Relaxed structures: Pm-3m SrTiO3(110) on Pbam Ca2SnO4(101)

3 cells of SrTiO3(110) on 1 of Ca2SnO4(101), with [1-11] along [10-1]; the film is strained by +1.3% and −2.2% in the plane and +0.4% along its normal. The learned potential PET-MAD placed the film on the substrate, for up to three pairs of terminations. DFT then relaxed up to 6 Å on each side of the interface, with the rest of the substrate held and the rest of the film rigid, and the same atoms of each slab alone.

The interface (26 Ca, 115 O, 13 Sn, 21 Sr and 21 Ti atoms), relaxed in r2SCAN+rVV10:
196
Lattice="6.612 0 0 0 9.6804 0 0 0 51.2" pbc="T T F"
O 5.605 3.101 6.68
O 1.818 4.417 6.678
Ca 2.651 6.386 6.902
Ca 3.397 2.906 7.132
Sn 6.514 4.737 7.233
O 0.427 6.706 7.34
O 4.245 0.355 7.843
O 4.538 5.499 7.832
O 1.658 1.763 8.122
Ca 5.302 7.932 8.242
Ca 6 1.692 8.48
Sn 2.438 0.045 8.693
O 2.933 7.764 8.747
O 0.106 4.415 9.27
O 0.433 9.137 9.269
O 4.084 3.009 9.437
Ca 1.092 6.633 9.704
Sn 4.742 4.872 9.871
Ca 1.826 3.113 10.065
O 5.438 6.75 10.276
O 2.655 0.42 10.695
O 2.827 5.352 10.667
O 0.004 1.847 10.873
Ca 3.619 7.895 11.127
Sn 0.641 9.668 11.325
Ca 4.364 1.798 11.464
O 1.336 7.797 11.707
O 5.097 4.365 11.941
O 5.326 9.205 12.072
O 2.471 2.97 12.328
Ca 6.111 6.599 12.518
Sn 3.155 4.84 12.717
Ca 0.199 3.082 12.916
O 3.838 6.711 13.105
O 0.983 0.475 13.362
O 1.212 5.316 13.492
O 4.97 1.871 13.749
Ca 1.997 7.922 13.938
Sn 5.653 0 14.137
Ca 2.697 1.759 14.336
O 6.336 7.81 14.526
O 3.482 4.365 14.782
O 3.711 9.205 14.913
O 0.856 2.97 15.169
Ca 4.495 6.599 15.358
Sn 1.54 4.84 15.557
Ca 5.196 3.082 15.757
O 2.223 6.711 15.946
O 5.98 0.475 16.203
O 6.209 5.316 16.333
O 3.355 1.871 16.589
Ca 0.382 7.922 16.779
Sn 4.038 0 16.978
Ca 1.082 1.759 17.177
O 4.721 7.81 17.366
O 1.867 4.365 17.623
O 2.096 9.205 17.753
O 5.853 2.97 18.01
Ca 2.88 6.599 18.199
Sn 6.536 4.84 18.398
Ca 3.58 3.082 18.597
O 0.608 6.711 18.787
O 4.365 0.475 19.043
O 4.589 5.305 19.156
O 1.742 1.873 19.424
Ca 5.34 7.923 19.64
Sn 2.438 0.007 19.799
Ca 6.052 1.788 20.047
O 3.085 7.823 20.231
O 0.27 4.344 20.449
O 0.447 9.25 20.451
O 4.242 2.978 20.885
Ca 1.274 6.573 21.008
Sn 4.952 4.84 21.191
Ca 1.984 3.007 21.446
O 5.598 6.698 21.598
O 2.664 0.496 21.892
O 3.015 5.394 22.031
O 0.119 1.861 22.407
Sn 0.677 9.604 22.459
Ca 3.647 7.96 22.643
O 1.418 7.824 22.963
Ca 4.44 1.631 23.138
O 5.346 4.402 23.239
O 5.497 9.155 23.258
O 2.565 3.084 23.612
Ca 6.225 6.802 23.813
Sn 3.49 4.844 23.962
Ca 0.38 3.312 24.354
O 4.136 6.648 24.636
O 5.221 2.149 25.311
O 0.524 5.562 25.52
O 2.552 9.22 25.73
O 3.111 4.247 25.847
O 0.705 3.062 26.68
Ti 3.695 8.333 26.733
Sr 2.868 1.857 26.753
Ti 1.73 5.07 26.844
O 5.156 9.556 26.77
Ti 6.016 1.706 26.887
Sr 5.052 5.011 27.005
Sr 0.595 8.161 27.001
O 2.669 6.65 27.056
O 0.678 0.773 28.113
O 5.086 7.206 28.136
O 4.992 2.482 28.159
O 0.576 5.563 28.31
O 2.961 8.97 28.334
O 2.749 4.087 28.36
Ti 1.727 0.138 29.61
Sr 5.006 0.071 29.644
O 2.805 1.683 29.645
Sr 2.8 6.581 29.637
Ti 6.098 6.567 29.591
O 0.639 8.1 29.57
Sr 0.592 3.346 29.652
Ti 3.848 3.371 29.665
O 4.994 4.882 29.672
O 0.587 0.869 30.967
O 5.02 2.453 30.985
O 0.603 5.71 31.024
O 5.002 7.361 30.973
O 2.781 8.951 31.03
O 2.819 4.068 31.072
O 4.993 0.084 32.391
Sr 2.789 1.697 32.391
Ti 6.095 1.697 32.391
O 0.585 3.311 32.391
Ti 1.687 4.924 32.391
Sr 4.993 4.924 32.391
O 2.789 6.537 32.391
Sr 0.585 8.151 32.391
Ti 3.891 8.151 32.391
O 0.585 0.89 33.776
O 4.993 2.504 33.776
O 2.789 4.117 33.776
O 0.585 5.731 33.776
O 4.993 7.344 33.776
O 2.789 8.957 33.776
Ti 1.687 0.084 35.161
Sr 4.993 0.084 35.161
O 2.789 1.697 35.161
Sr 0.585 3.311 35.161
Ti 3.891 3.311 35.161
O 4.993 4.924 35.161
Sr 2.789 6.537 35.161
Ti 6.095 6.537 35.161
O 0.585 8.151 35.161
O 0.585 0.89 36.547
O 4.993 2.504 36.547
O 2.789 4.117 36.547
O 0.585 5.731 36.547
O 4.993 7.344 36.547
O 2.789 8.957 36.547
O 4.993 0.084 37.932
Sr 2.789 1.697 37.932
Ti 6.095 1.697 37.932
O 0.585 3.311 37.932
Ti 1.687 4.924 37.932
Sr 4.993 4.924 37.932
O 2.789 6.537 37.932
Sr 0.585 8.151 37.932
Ti 3.891 8.151 37.932
O 0.585 0.89 39.317
O 4.993 2.504 39.317
O 2.789 4.117 39.317
O 0.585 5.731 39.317
O 4.993 7.344 39.317
O 2.789 8.957 39.317
Ti 1.643 0.123 40.715
Sr 4.98 0.113 40.663
O 2.797 1.684 40.704
Sr 0.572 3.34 40.663
Ti 3.847 3.35 40.715
O 5.001 4.911 40.704
Sr 2.776 6.567 40.663
Ti 6.051 6.577 40.715
O 0.593 8.138 40.704
O 5.136 2.403 41.943
O 0.728 5.63 41.943
O 2.932 8.857 41.943
O 0.708 0.764 42.203
O 2.912 3.991 42.203
O 5.116 7.218 42.203
Sr 2.731 1.715 43.442
Sr 4.935 4.942 43.442
Sr 0.527 8.169 43.442
Ti 5.898 1.862 43.493
Ti 1.49 5.089 43.493
Ti 3.694 8.316 43.493
O 0.71 3.21 43.618
O 2.914 6.437 43.618
O 5.118 9.664 43.618
O 4.743 2.655 44.53
O 0.335 5.882 44.53
O 2.539 9.109 44.53

The strained slab of Pm-3m SrTiO3(110) alone (63 O, 21 Sr and 21 Ti atoms), relaxed in r2SCAN+rVV10:
105
Lattice="6.612 0 0 0 9.6804 0 0 0 32" pbc="T T F"
O 4.778 2.626 6.65
O 0.369 5.853 6.65
O 2.574 9.079 6.65
O 0.73 3.191 7.573
O 2.933 6.418 7.575
O 5.138 9.645 7.573
Sr 2.761 1.691 7.701
Ti 5.933 1.836 7.69
Sr 4.965 4.918 7.702
Ti 1.524 5.062 7.69
Sr 0.557 8.144 7.701
Ti 3.729 8.29 7.69
O 0.744 0.733 8.924
O 2.948 3.96 8.924
O 5.152 7.186 8.924
O 5.171 2.371 9.246
O 0.763 5.596 9.247
O 2.968 8.825 9.247
Ti 1.666 0.122 10.436
O 2.818 1.661 10.445
Ti 3.869 3.349 10.437
O 5.021 4.888 10.445
Ti 6.073 6.575 10.437
O 0.614 8.114 10.444
Sr 5 0.1 10.496
Sr 0.592 3.326 10.496
Sr 2.796 6.553 10.495
O 0.562 0.904 11.776
O 2.766 4.131 11.776
O 4.97 7.359 11.776
O 4.965 2.509 11.895
O 0.557 5.736 11.895
O 2.76 8.963 11.895
O 4.985 0.088 13.219
Sr 2.781 1.701 13.219
Ti 6.087 1.701 13.219
O 0.577 3.314 13.219
Ti 1.679 4.928 13.219
Sr 4.985 4.928 13.219
O 2.781 6.541 13.219
Sr 0.577 8.155 13.219
Ti 3.883 8.155 13.219
O 0.577 0.894 14.605
O 4.985 2.508 14.605
O 2.781 4.121 14.605
O 0.577 5.734 14.605
O 4.985 7.348 14.605
O 2.781 8.961 14.605
Ti 1.679 0.088 15.99
Sr 4.985 0.088 15.99
O 2.781 1.701 15.99
Sr 0.577 3.314 15.99
Ti 3.883 3.314 15.99
O 4.985 4.928 15.99
Sr 2.781 6.541 15.99
Ti 6.087 6.541 15.99
O 0.577 8.155 15.99
O 0.577 0.894 17.375
O 4.985 2.508 17.375
O 2.781 4.121 17.375
O 0.577 5.734 17.375
O 4.985 7.348 17.375
O 2.781 8.961 17.375
O 4.985 0.088 18.76
Sr 2.781 1.701 18.76
Ti 6.087 1.701 18.76
O 0.577 3.314 18.76
Ti 1.679 4.928 18.76
Sr 4.985 4.928 18.76
O 2.781 6.541 18.76
Sr 0.577 8.155 18.76
Ti 3.883 8.155 18.76
O 0.577 0.894 20.146
O 4.985 2.508 20.146
O 2.781 4.121 20.146
O 0.577 5.734 20.146
O 4.985 7.348 20.146
O 2.781 8.961 20.146
Ti 1.636 0.127 21.543
Sr 4.973 0.117 21.492
O 2.789 1.688 21.533
Sr 0.565 3.344 21.492
Ti 3.84 3.354 21.543
O 4.993 4.915 21.533
Sr 2.768 6.571 21.492
Ti 6.044 6.581 21.543
O 0.585 8.142 21.533
O 5.128 2.407 22.772
O 0.721 5.634 22.772
O 2.925 8.861 22.772
O 0.701 0.768 23.032
O 2.905 3.995 23.032
O 5.109 7.222 23.032
Sr 2.723 1.719 24.27
Ti 5.89 1.866 24.321
Sr 4.927 4.946 24.27
Ti 1.482 5.093 24.321
Sr 0.519 8.172 24.27
Ti 3.686 8.319 24.321
O 0.703 3.214 24.446
O 2.906 6.441 24.446
O 5.111 9.668 24.446
O 4.736 2.659 25.359
O 0.328 5.886 25.359
O 2.532 9.113 25.359
